Orthorhombic La2PtLi from first principles

La2PtLi was modelled from La2PtPd (Pmc21; itself a constructed crystal) by replacing Pd by Li.

How was it computed?
Structure relaxed by r2SCAN in the program VASP. Relaxed separately: PBEsol (VASP) and the machine-learned potential PET-OMat-S.

Computing times, on virtual CPUs of a shared Intel Xeon server
Method | k-points | One run
r2SCAN (VASP) | 9×7×5 | 2.7 min on 16 CPUs
PBEsol (VASP) | 9×7×5 | 2.3 min on 6 CPUs
PET-OMat-S | n/a | under 1 s on 1 CPU
One run is the wall time to compute the 8-atom cell from scratch, at fixed geometry with those k-points, plus any analysis of its bands, orbitals and charges, which differs between methods.

The density of states is a broadened average over interpolated bands, and can be 20% or more from the value at the Fermi level itself.

Where are the atoms?
The crystal is orthorhombic (Pmc21). Its primitive cell in fractional coordinates:
a, b, c = 4.658, 6.252, 7.303 Å; α, β, γ = 90°, 90°, 90°
Li 0 0.3932 0.6739
Li 0 0.6068 0.1739
La 0 0.0754 0.999
La 0 0.9246 0.499
La 0.5 0.3544 0.3636
La 0.5 0.6456 0.8636
Pt 0.5 0.1669 0.7247
Pt 0.5 0.8331 0.2247

What does the calculation predict?
Property | Method and value
Formation energy (eV/atom) | r2SCAN gives −0.609, PBEsol gives −0.503, PET-OMat-S gives −0.563
Volume per atom (Å³) | r2SCAN gives 26.58, PBEsol gives 25.26, PET-OMat-S gives 26.60
Bulk modulus (GPa) | PET-OMat-S gives 46
Density of states at E_F (states/eV per atom) | r2SCAN gives 0.90, PBEsol gives 0.97

It has no band gap in r2SCAN. r2SCAN in the program GPAW has no result, as it didn't converge within the allowed steps. PBEsol in the program GPAW has no result, as it didn't converge within the allowed steps.

What is known of its stability?
At 0 K, PET-OMat-S finds a vibration that is very soft or unstable.